Relaxed surfaces of PZn2InTe11Cd9 (P3m1)

Miller indices refer to the conventional cell with roughly a = 9.0 Å, c = 11.0 Å. A slab's termination, or an adsorbate's site, needn't be the most stable one. Unless it was free, the lattice is the bulk crystal's, which may come from another functional.

A (11-20) slab (27 Cd, 3 In, 3 P, 33 Te and 6 Zn atoms), relaxed in r2SCAN with the first 24 atoms held:
72
Lattice="11.0824 0 0 0 15.7823 0 0 0 26.0568" pbc="T T F"
Zn 0.267 0 11.746
P 2.586 0 11.746
Cd 7.382 2.541 11.746
Te 10.199 2.468 11.746
In 3.601 5.261 11.746
Te 6.45 5.261 11.746
Te 2.747 7.94 11.746
Cd 10.973 7.873 11.746
Zn 7.273 10.522 11.746
Te 9.942 10.522 11.746
Te 6.389 13.048 11.746
Cd 3.562 13.483 11.746
Cd 3.562 1.15 13.737
Te 6.389 9.258 13.934
Cd 7.382 14.512 13.947
Te 10.199 14.549 13.883
Cd 10.973 3.955 14.008
Te 2.747 11.812 13.982
Cd 10.973 11.846 14.04
Te 6.389 1.367 14.114
Te 2.747 3.921 14.066
Cd 7.382 6.621 14.101
Te 10.199 6.657 14.165
Cd 3.562 9.041 14.311
P 2.645 8.039 6.927
Te 2.805 0.11 7.038
Te 9.974 2.759 7.005
Te 6.445 5.22 6.978
Te 10.304 10.392 6.956
Te 6.506 13.214 7.004
Cd 3.759 5.925 7.559
Zn 0.516 8.148 7.713
Cd 0.098 0.41 7.79
Zn 7.507 3.018 7.807
Cd 7.702 10.743 7.77
In 3.881 13.486 7.818
Cd 3.529 8.95 9.058
Cd 7.319 6.555 9.275
Cd 10.931 11.719 9.324
Te 6.355 1.319 9.418
Te 2.737 3.935 9.414
Cd 10.954 3.924 9.409
Te 10.155 6.635 9.358
Cd 7.37 14.456 9.467
Te 6.35 9.21 9.624
Te 2.718 11.741 9.588
Cd 3.48 1.163 9.708
Te 10.185 14.449 9.677
Te 2.685 15.759 16.242
Zn 7.262 2.636 16.343
Te 9.939 2.598 16.276
Te 6.364 5.155 16.294
P 2.558 7.845 16.262
Te 10.15 10.33 16.274
In 3.619 13.093 16.343
Te 6.453 13.088 16.265
Zn 0.241 7.858 16.397
Cd 7.304 10.31 16.416
Cd 10.889 15.692 16.394
Cd 3.504 5.526 16.476
Cd 3.747 9.278 17.875
Cd 3.933 1.768 17.979
Cd 0.146 4.363 17.989
Cd 7.655 6.938 17.998
Cd 0.172 12.153 18.019
Cd 7.582 14.908 18.049
Te 6.589 1.604 18.677
Te 10.325 6.873 18.656
Te 2.865 11.885 18.727
Te 2.758 4.087 18.823
Te 6.367 9.252 18.826
Te 10.194 14.55 18.871

A (11-20) slab (27 Cd, 3 In, 3 P, 33 Te and 6 Zn atoms), relaxed in r2SCAN:
72
Lattice="11.0824 0 0 0 15.7823 0 0 0 28.3299" pbc="T T F"
Te 6.368 9.375 7.107
Te 2.89 11.975 7.178
Te 9.696 14.41 7.297
Cd 0.222 12.358 7.812
Cd 3.696 9.507 8.089
Cd 6.651 7.044 8.266
Te 10.121 2.69 9.329
Te 6.539 13.322 9.338
Te 2.784 0.088 9.371
Cd 11 15.661 9.357
Te 10.175 10.32 9.531
P 2.62 7.885 9.646
Cd 7.3 10.642 9.551
In 3.744 13.238 9.583
Te 6.341 4.859 9.741
Cd 3.668 5.724 10.186
Zn 0.41 8.177 10.174
Zn 7.868 2.362 10.313
Cd 3.584 9.114 11.685
Cd 10.903 3.745 11.807
Te 10.171 6.53 11.763
Cd 10.93 11.843 11.832
Cd 7.418 14.264 11.843
Te 6.292 1.165 11.87
Te 2.69 3.763 11.904
Cd 7.334 6.595 11.868
Te 6.424 9.249 11.925
Te 2.711 11.815 11.87
Te 10.218 14.547 11.947
Cd 3.3 0.826 11.986
Cd 7.388 2.36 14.165
Te 10.191 2.367 14.165
Te 6.429 5.143 14.165
In 3.568 5.165 14.165
Cd 10.921 7.834 14.165
Te 2.72 7.858 14.165
Zn 7.286 10.487 14.165
Te 9.953 10.487 14.165
Te 6.393 12.975 14.165
Cd 3.541 13.358 14.165
Zn 0.227 15.559 14.165
P 2.557 15.671 14.165
Cd 3.3 0.826 16.344
Te 2.69 3.763 16.426
Te 6.424 9.249 16.405
Te 10.218 14.547 16.383
Te 6.292 1.165 16.46
Cd 10.903 3.745 16.523
Cd 7.334 6.595 16.461
Te 2.711 11.815 16.46
Cd 10.93 11.843 16.498
Cd 7.418 14.264 16.487
Te 10.171 6.53 16.567
Cd 3.584 9.114 16.645
Zn 7.868 2.362 18.017
Cd 3.668 5.724 18.144
Zn 0.41 8.177 18.155
Te 6.341 4.859 18.589
P 2.62 7.885 18.684
In 3.744 13.238 18.747
Te 10.175 10.32 18.799
Cd 7.3 10.642 18.779
Te 2.784 0.088 18.959
Te 10.121 2.69 19.001
Te 6.539 13.322 18.991
Cd 11 15.661 18.973
Cd 6.651 7.044 20.064
Cd 3.696 9.507 20.241
Cd 0.222 12.358 20.518
Te 9.696 14.41 21.033
Te 6.368 9.375 21.223
Te 2.89 11.975 21.152

A (01-12) slab (27 Cd, 3 In, 3 P, 33 Te and 6 Zn atoms), relaxed in r2SCAN with the first 24 atoms held:
72
Lattice="9.1119 0 0 0 19.2847 0 0 0 26.1125" pbc="T T F"
Zn 4.556 6.611 11.725
Te 2.236 11.245 11.949
Te 6.876 11.245 11.949
Cd 0 19.238 11.897
Te 2.419 4.941 11.957
Te 6.693 4.941 11.957
Cd 0 6.38 12.023
In 4.556 12.833 12.019
Te 2.368 17.707 12.035
Te 6.744 17.707 12.035
Zn 4.556 19.248 12.038
Cd 0 13.081 12.242
Te 4.556 7.97 14.084
Te 4.556 1.523 14.213
Te 0 1.643 14.223
Cd 2.355 3.291 14.242
Cd 6.757 3.291 14.242
Cd 1.991 15.904 14.224
Cd 7.121 15.904 14.224
Cd 2.294 9.631 14.306
Cd 6.818 9.631 14.306
Te 4.556 14.534 14.258
Te 0 7.956 14.388
P 0 14.402 14.361
Te 2.32 4.745 7.221
Te 6.792 4.745 7.221
Te 2.156 17.61 7.196
Te 6.956 17.61 7.196
Te 2.147 11.136 7.265
Te 6.965 11.136 7.265
Cd 4.556 12.332 7.927
In 0 5.981 8.049
Zn 0 18.832 7.968
Cd 4.556 18.79 7.955
Zn 0 12.338 8.122
Cd 4.556 6.253 8.181
Te 0 1.592 9.579
Cd 2.574 9.541 9.58
Cd 6.538 9.541 9.58
Cd 2.214 16.184 9.638
Cd 6.898 16.184 9.638
Cd 2.311 3.251 9.699
Cd 6.801 3.251 9.699
Te 0 8.129 9.747
Te 0 14.403 9.707
Te 4.556 14.498 9.708
Te 4.556 1.53 9.859
P 4.556 8.026 9.876
Zn 0 13.141 16.327
Te 2.328 17.762 16.422
Te 6.783 17.762 16.422
Te 2.202 4.908 16.538
Te 6.91 4.908 16.538
Te 2.144 11.427 16.462
Te 6.968 11.427 16.462
In 0 0.063 16.629
Zn 0 6.418 16.628
Cd 4.556 6.52 16.574
Cd 4.556 12.891 16.679
Cd 4.556 0.353 16.902
Cd 2.227 9.243 18.177
Cd 6.885 9.243 18.177
Cd 2.24 15.644 18.225
Cd 6.872 15.644 18.225
Cd 2.567 2.735 18.331
Cd 6.545 2.735 18.331
Te 0 14.152 18.785
Te 0 1.558 18.928
Te 0 7.763 18.881
Te 4.556 7.999 18.98
P 4.556 1.498 19.102
Te 4.556 14.394 19.065

A (10-10) slab (18 Cd, 2 In, 2 P, 22 Te and 4 Zn atoms), relaxed in r2SCAN with the first 20 atoms held:
48
Lattice="9.1119 0 0 0 11.0824 0 0 0 30.073" pbc="T T F"
Cd 0 10.973 12.433
Zn 4.556 0.267 12.451
P 4.556 2.586 12.451
Te 0 2.747 12.499
Cd 2.565 3.562 13.6
Cd 6.547 3.562 13.6
Te 2.188 6.389 13.818
Te 6.924 6.389 13.818
Te 4.556 10.199 14.918
Cd 4.556 7.382 14.992
Zn 0 7.273 15.081
Te 0 9.942 15.081
Te 2.236 2.747 16.372
Te 6.876 2.747 16.372
Cd 2.294 10.973 16.405
Cd 6.818 10.973 16.405
Te 0 6.389 17.607
In 4.556 3.601 17.712
Te 4.556 6.45 17.712
Cd 0 3.562 18.043
Te 4.556 10.179 6.98
Te 2.261 2.942 8.275
Te 6.851 2.942 8.275
Zn 4.556 8.162 8.397
Cd 2.728 0.31 8.81
Cd 6.384 0.31 8.81
Te 0 6.483 9.496
In 0 3.664 9.837
Cd 4.556 3.286 10.033
Te 4.556 6.291 9.982
Cd 2.113 7.257 11.176
Cd 6.999 7.257 11.176
Te 2.415 10.123 11.224
Te 6.697 10.123 11.224
Te 2.084 10.164 19.094
Te 7.028 10.164 19.094
Cd 2.213 7.311 19.194
Cd 6.899 7.311 19.194
Cd 4.556 0.093 19.728
P 0 2.53 20.309
Te 4.556 2.817 20.406
Zn 0 0.218 20.69
Cd 1.858 3.952 21.073
Cd 7.254 3.952 21.073
Te 2.447 6.484 21.848
Te 6.665 6.484 21.848
Cd 0 7.807 22.277
Te 0 10.404 23.024

A (01-11) slab (18 Cd, 2 In, 2 P, 22 Te and 4 Zn atoms), relaxed in r2SCAN with the first 18 atoms held:
48
Lattice="9.1119 0 0 -4.556 13.6048 0 0 0 26.7903" pbc="T T F"
Zn 0 12.027 11.048
P 4.556 6.684 11.623
Te 0 6.843 11.57
Cd -2.565 8.145 11.994
Cd 2.565 8.145 11.994
Te 2.419 3.142 12.63
Te 6.693 3.142 12.63
Zn 4.556 4.795 12.969
Cd 0 4.477 13.172
Te 0 12.772 13.618
Te 4.556 12.883 13.668
Cd 2.355 0.826 14.235
Cd 6.757 0.826 14.235
Te -2.236 9.089 14.725
Te 2.236 9.089 14.725
In 4.556 10.562 15.32
Te 4.556 5.289 15.646
Cd 0 10.722 15.613
Te 0 8.074 7.141
Te 4.556 8.171 7.157
Te 2.355 4.448 8.24
Te 6.757 4.448 8.24
Cd -2.276 9.16 8.276
Cd 2.276 9.16 8.276
In 0 5.781 8.84
Te 0 0.773 9.108
Cd 4.556 6.046 9.134
Te 4.556 0.446 9.428
Cd 2.34 2.124 9.839
Cd 6.772 2.124 9.839
Te -2.208 10.609 10.664
Te 2.208 10.609 10.664
Cd 4.556 12.18 10.667
Te 0 5.25 15.958
Cd 2.33 6.843 16.502
Cd 6.782 6.843 16.502
Cd 4.556 2.875 16.818
Zn 0 2.894 16.867
Te 2.182 1.5 17.169
Te 6.93 1.5 17.169
Cd -2.044 12.467 17.978
Cd 2.044 12.467 17.978
Te 4.556 11.254 18.137
P 0 11.142 18.153
Zn 0 8.96 18.865
Cd 4.556 8.562 19.04
Te -2.078 7.421 19.28
Te 2.078 7.421 19.28
